Relaxed structures: R3m MoS2(0001) on Fm-3m CaF2(111)

4 cells of MoS2(0001) on 3 of CaF2(111), with [11-20] along [1-21]; the film is strained by +4.6% and +4.6% in the plane and −2.0% along its normal. The learned potential PET-MAD placed the film on the substrate, for up to three pairs of terminations. DFT then relaxed up to 6 Å on each side of the interface, with the rest of the substrate held and the rest of the film rigid, and the same atoms of each slab alone.

The interface (18 Ca, 36 F, 16 Mo and 32 S atoms), relaxed in r2SCAN+rVV10:
102
Lattice="0 6.6465 0 -5.7561 -3.3233 0 0 0 56" pbc="T T F"
F -5.752 -3.321 7.336
F -3.833 0.002 7.336
F -1.914 3.325 7.336
Ca -5.754 1.106 8.145
Ca -1.917 1.106 8.145
Ca -3.835 4.429 8.145
F -5.752 -1.108 8.935
F -3.833 2.216 8.935
F -1.914 5.539 8.935
F -1.918 1.107 10.477
F -3.837 4.431 10.477
F 0 4.43 10.477
Ca -1.922 -1.108 11.261
Ca -3.841 2.215 11.261
Ca -0.004 2.215 11.261
F -3.837 -0.002 12.05
F -1.919 3.322 12.05
F 0 6.645 12.05
F -1.919 -1.108 13.621
F -3.837 2.216 13.621
F 0 2.215 13.621
Ca -3.837 0 14.404
Ca 0 0 14.404
Ca -1.919 3.323 14.404
F -3.837 -2.216 15.188
F -1.919 1.108 15.188
F 0 4.431 15.188
F -3.837 0 16.754
F 0 0 16.754
F -1.919 3.323 16.754
Ca -3.837 -2.216 17.538
Ca -1.919 1.108 17.538
Ca 0 4.431 17.538
F -1.919 -1.108 18.321
F -3.837 2.216 18.321
F 0 2.215 18.321
F -3.837 -2.214 19.888
F -1.917 1.109 19.888
F 0 4.432 19.888
Ca -5.755 -1.106 20.668
Ca -1.918 -1.106 20.669
Ca -3.837 2.217 20.669
F -3.833 0.004 21.457
F -5.755 3.323 21.459
F -1.921 3.326 21.458
F -5.754 -1.101 22.991
F -1.918 -1.107 23.008
F -3.837 2.217 23.008
Ca -5.754 -3.321 23.79
Ca -3.839 0.003 23.786
Ca -1.916 3.327 23.787
F -3.855 -2.204 24.572
F -1.897 1.119 24.564
F -0.001 4.418 24.585
S -5.679 -0.903 27.436
S -2.817 0.754 27.448
S -5.679 2.438 27.441
S -2.787 4.078 27.445
Mo -4.715 -2.559 28.953
Mo -1.842 -0.9 28.955
Mo -4.726 0.762 28.954
Mo -1.842 2.417 28.954
S -5.679 -0.902 30.463
S -2.807 0.759 30.466
S -5.679 2.429 30.464
S -2.796 4.082 30.465
S -3.761 -0.901 33.479
S -0.883 0.76 33.479
S -3.761 2.422 33.479
S -0.883 4.083 33.479
Mo -5.68 -0.9 34.994
Mo -2.802 0.761 34.994
Mo -5.68 2.423 34.994
Mo -2.802 4.085 34.994
S -3.761 -0.902 36.509
S -0.883 0.759 36.509
S -3.761 2.421 36.509
S -0.883 4.083 36.509
S -4.72 -2.563 39.557
S -1.842 -0.901 39.557
S -4.72 0.76 39.557
S -1.842 2.422 39.557
Mo -3.761 -0.9 41.072
Mo -0.883 0.761 41.072
Mo -3.761 2.423 41.072
Mo -0.883 4.085 41.072
S -4.721 -2.564 42.586
S -1.843 -0.902 42.586
S -4.721 0.759 42.586
S -1.843 2.421 42.586
S -5.676 -0.896 45.605
S -2.797 0.765 45.605
S -5.676 2.427 45.605
S -2.797 4.088 45.605
Mo -4.717 -2.559 47.12
Mo -1.839 -0.897 47.12
Mo -4.717 0.764 47.12
Mo -1.839 2.426 47.12
S -5.676 -0.898 48.634
S -2.798 0.764 48.634
S -5.676 2.425 48.634
S -2.798 4.087 48.634

The strained slab of R3m MoS2(0001) alone (16 Mo and 32 S atoms), relaxed in r2SCAN+rVV10:
48
Lattice="0 6.6465 0 -5.7561 -3.3233 0 0 0 34.56" pbc="T T F"
S -5.688 -0.894 6.683
S -2.811 0.768 6.683
S -5.689 2.429 6.683
S -2.81 4.091 6.683
Mo -4.729 -2.556 8.194
Mo -1.851 -0.894 8.194
Mo -4.729 0.768 8.194
Mo -1.851 2.429 8.194
S -5.688 -0.894 9.704
S -2.81 0.768 9.704
S -5.689 2.429 9.704
S -2.81 4.091 9.704
S -3.768 -0.895 12.729
S -0.89 0.766 12.729
S -3.768 2.428 12.729
S -0.89 4.09 12.729
Mo -5.688 -0.894 14.244
Mo -2.81 0.768 14.244
Mo -5.688 2.429 14.244
Mo -2.81 4.091 14.244
S -3.769 -0.896 15.759
S -0.891 0.766 15.759
S -3.769 2.427 15.759
S -0.891 4.089 15.759
S -4.728 -2.557 18.807
S -1.85 -0.895 18.807
S -4.728 0.766 18.807
S -1.85 2.428 18.807
Mo -3.769 -0.894 20.322
Mo -0.891 0.767 20.322
Mo -3.769 2.429 20.322
Mo -0.891 4.091 20.322
S -4.728 -2.558 21.836
S -1.85 -0.896 21.836
S -4.728 0.766 21.836
S -1.85 2.427 21.836
S -5.683 -0.89 24.855
S -2.805 0.771 24.855
S -5.683 2.433 24.855
S -2.805 4.095 24.855
Mo -4.725 -2.553 26.37
Mo -1.847 -0.891 26.37
Mo -4.725 0.77 26.37
Mo -1.847 2.432 26.37
S -5.684 -0.892 27.884
S -2.806 0.77 27.884
S -5.684 2.432 27.884
S -2.806 4.093 27.884
